Relaxed crystal structures

BaAc8Ir4 (C2/m), relaxed in r2SCAN:
{"group": "C2/m", "cell": {"a": 21.482, "b": 4.456, "c": 14.889, "beta": 133.16}, "sites": [["Ba", "2a", 0, 0, 0], ["Ac", "4i", 0.0428, 0, 0.7211], ["Ac", "4i", 0.2962, 0, 0.9436], ["Ac", "4i", 0.3387, 0, 0.6499], ["Ac", "4i", 0.351, 0, 0.3944], ["Ir", "4i", 0.1476, 0, 0.4701], ["Ir", "4i", 0.3317, 0, 0.1769]]}

Ac2Au2Pb (P4/mbm), relaxed in r2SCAN:
{"group": "P4/mbm", "cell": {"a": 8.456, "c": 4.168}, "sites": [["Ac", "4g", 0.1758, 0.6758, 0], ["Au", "4h", 0.3787, 0.8787, 0.5], ["Pb", "2b", 0, 0, 0.5]]}

Ac2CdTl (Fm-3m), relaxed in r2SCAN:
{"group": "Fm-3m", "cell": {"a": 8.204}, "sites": [["Ac", "8c", 0.25, 0.25, 0.25], ["Cd", "4a", 0, 0, 0], ["Tl", "4b", 0.5, 0.5, 0.5]]}

AcPtAl (P213), relaxed in r2SCAN:
{"group": "P2_13", "cell": {"a": 6.749}, "sites": [["Ac", "4a", 0.0924, 0.0924, 0.0924], ["Pt", "4a", 0.8228, 0.8228, 0.8228], ["Al", "4a", 0.4052, 0.4052, 0.4052]]}

AcPdSi (P63/mmc), relaxed in r2SCAN:
{"group": "P6_3/mmc", "cell": {"a": 4.306, "c": 9.044}, "sites": [["Ac", "2a", 0, 0, 0], ["Pd", "2c", "1/3", "2/3", 0.25], ["Si", "2d", "1/3", "2/3", 0.75]]}

Ac3Mg2Au3In (Amm2), relaxed in r2SCAN:
{"group": "Amm2", "cell": {"a": 4.364, "b": 13.908, "c": 8.127}, "sites": [["Ac", "2a", 0, 0, 0], ["Ac", "4d", 0, 0.2051, 0.3673], ["Mg", "4e", 0.5, 0.1149, 0.6921], ["Au", "2a", 0, 0, 0.597], ["Au", "4e", 0.5, 0.1711, 0.0682], ["In", "2b", 0.5, 0, 0.3471]]}

Ac2TlIn (Fm-3m), relaxed in r2SCAN:
{"group": "Fm-3m", "cell": {"a": 8.238}, "sites": [["Ac", "8c", 0.25, 0.25, 0.25], ["Tl", "4a", 0, 0, 0], ["In", "4b", 0.5, 0.5, 0.5]]}

AcNiIn (C2/m), relaxed in r2SCAN:
{"group": "C2/m", "cell": {"a": 12.292, "b": 4.521, "c": 5.49, "beta": 100.4}, "sites": [["Ac", "4i", 0.1264, 0, 0.3136], ["Ni", "4i", 0.2115, 0, 0.8684], ["In", "4i", 0.4029, 0, 0.1874]]}

Ac2HgZn (Fm-3m), relaxed in r2SCAN:
{"group": "Fm-3m", "cell": {"a": 7.953}, "sites": [["Ac", "8c", 0.25, 0.25, 0.25], ["Hg", "4a", 0, 0, 0], ["Zn", "4b", 0.5, 0.5, 0.5]]}

Ac2CdZn (Fm-3m), relaxed in r2SCAN:
{"group": "Fm-3m", "cell": {"a": 7.988}, "sites": [["Ac", "8c", 0.25, 0.25, 0.25], ["Cd", "4a", 0, 0, 0], ["Zn", "4b", 0.5, 0.5, 0.5]]}

Ac2HgCd (Fm-3m), relaxed in r2SCAN:
{"group": "Fm-3m", "cell": {"a": 8.103}, "sites": [["Ac", "8c", 0.25, 0.25, 0.25], ["Hg", "4a", 0, 0, 0], ["Cd", "4b", 0.5, 0.5, 0.5]]}

Ac7Pt5Tl (Cmcm), relaxed in r2SCAN:
{"group": "Cmcm", "cell": {"a": 4.396, "b": 14.728, "c": 26.44}, "sites": [["Ac", "4c", 0, 0.468, 0.25], ["Ac", "8f", 0, 0.0914, 0.6044], ["Ac", "8f", 0, 0.1766, 0.1692], ["Ac", "8f", 0, 0.3654, 0.535], ["Pt", "4a", 0, 0, 0], ["Pt", "8f", 0, 0.2726, 0.0706], ["Pt", "8f", 0, 0.4586, 0.6428], ["Tl", "4c", 0, 0.7932, 0.25]]}
